Relaxed surfaces of AlGaAs2 (R3m)

Miller indices refer to the conventional cell with roughly a = 4.0 Å, c = 19.6 Å. A slab's termination, or an adsorbate's site, needn't be the most stable one. Unless it was free, the lattice is the bulk crystal's, which may come from another functional.

A (11-20) slab (7 Al, 14 As and 7 Ga atoms), relaxed in r2SCAN:
28
Lattice="6.9481 0 0 -2.3165 6.5514 0 0 0 25.9758" pbc="T T F"
As 4.695 4.047 6.746
As 2.393 0.771 6.751
Ga 2.583 3.086 7.426
Al -2.042 6.357 7.436
Ga 3.393 0.055 8.898
Al 5.7 3.337 8.88
As 5.714 0.878 8.989
As 1.075 4.147 8.993
Al 6.878 0.043 10.999
As 2.259 0.854 10.964
Ga 2.262 3.318 11.002
As 4.587 4.133 10.956
Ga 3.406 0.049 12.988
As 5.722 0.87 12.988
Al 5.715 3.325 12.988
As 1.088 4.142 12.988
Al 6.878 0.043 14.976
As 2.259 0.854 15.012
Ga 2.262 3.318 14.973
As 4.587 4.133 15.02
As 5.714 0.878 16.987
As 1.075 4.147 16.982
Ga 3.393 0.055 17.077
Al 5.7 3.337 17.095
Ga 2.583 3.086 18.55
Al -2.042 6.357 18.54
As 2.393 0.771 19.225
As 4.695 4.047 19.23

A (01-18) slab (7 Al, 14 As and 7 Ga atoms), relaxed in r2SCAN with the first 12 atoms held:
28
Lattice="4.0119 0 0 0 11.347 0 0 0 25.9832" pbc="T T F"
As 0 1.42 10.99
Al 2.006 2.833 10.982
As 0 7.09 10.984
Ga 2.006 8.512 10.99
As 2.006 4.253 12.99
Ga 0 5.675 12.995
As 2.006 9.93 12.996
Al 0 11.343 12.987
As 0 1.416 14.996
Ga 2.006 2.838 15.001
As 0 7.093 15.002
Al 2.006 8.506 14.993
As 0 1.262 6.764
As 0 6.955 6.774
Ga 2.006 2.448 7.429
Al 2.006 8.115 7.439
Ga 0 0.045 8.922
Al 0 5.718 8.903
As 2.006 4.294 8.997
As 2.006 9.967 8.99
As 2.006 4.287 17.004
As 2.006 9.968 16.982
Ga 0 0.05 17.078
Al 0 5.708 17.065
Ga 2.006 8.12 18.54
Al 2.006 2.434 18.56
As 0 1.265 19.228
As 0 6.943 19.208

A (10-11) slab (10 Al, 20 As and 10 Ga atoms), relaxed in r2SCAN with the first 16 atoms held:
40
Lattice="6.9481 0 0 2.3165 7.6822 0 0 0 29.7627" pbc="T T F"
As 1.163 3.84 12.101
As 2.321 7.681 12.101
Ga 4.636 0.697 12.529
Ga 5.794 4.538 12.529
As 4.63 2.794 13.813
As 5.788 6.635 13.813
Al 2.311 3.493 14.241
Al 3.469 7.335 14.241
As 1.163 1.745 15.522
As 2.321 5.586 15.522
Ga 5.794 2.443 15.95
Ga 6.953 6.284 15.95
As 4.63 0.699 17.234
As 5.788 4.54 17.234
Al 2.311 1.398 17.662
Al 3.469 5.239 17.662
As 3.778 3.843 6.796
As 4.487 6.269 6.822
Al 1.612 3.845 7.842
Al 2.656 7.438 7.848
As 7.002 2.087 8.557
As 7.929 5.976 8.746
Ga 4.593 2.909 8.981
Ga 5.554 6.611 9.071
As 3.475 1.079 10.272
As 4.606 4.862 10.451
Al 1.16 1.756 10.816
Al 2.285 5.588 10.865
As 3.522 7.315 18.938
As 2.386 3.474 18.965
Ga 6.986 4.192 19.337
Ga 5.844 0.309 19.368
As 5.822 2.414 20.591
As 6.914 6.307 20.615
Al 3.554 3.134 21.23
Al 4.566 6.998 21.191
Ga 7.64 2.689 22.19
Ga 8.327 5.079 22.177
As 2.559 1.306 22.569
As 3.7 5.196 22.581

A (01-15) slab (6 Al, 12 As and 6 Ga atoms), relaxed in r2SCAN with the first 10 atoms held:
24
Lattice="4.0119 0 0 2.006 8.7432 0 0 0 28.5848" pbc="T T F"
As 4.012 8.281 11.202
Al 2.006 4.137 12.176
As 4.012 2.764 12.508
Ga 4.012 7.365 13.484
As 2.006 5.979 13.805
Al 4.012 1.835 14.779
As 2.006 0.463 15.112
Ga 2.006 5.064 16.087
As 4.012 3.678 16.408
Al 4.012 8.277 17.383
As 4.011 7.165 7.09
Al 2.005 8.426 7.495
As 4.012 1.865 8.55
Ga 2.006 3.211 8.471
Al 4.012 6.509 9.477
As 2.006 5.142 9.904
Ga 4.012 0.924 10.94
As 2.006 6.889 17.717
Ga 4.012 2.871 18.802
As 2.006 1.426 18.944
Al 2.006 5.922 20.073
As 4.012 4.557 20.491
Ga 4.012 8.689 20.874
As 2.006 7.723 21.796
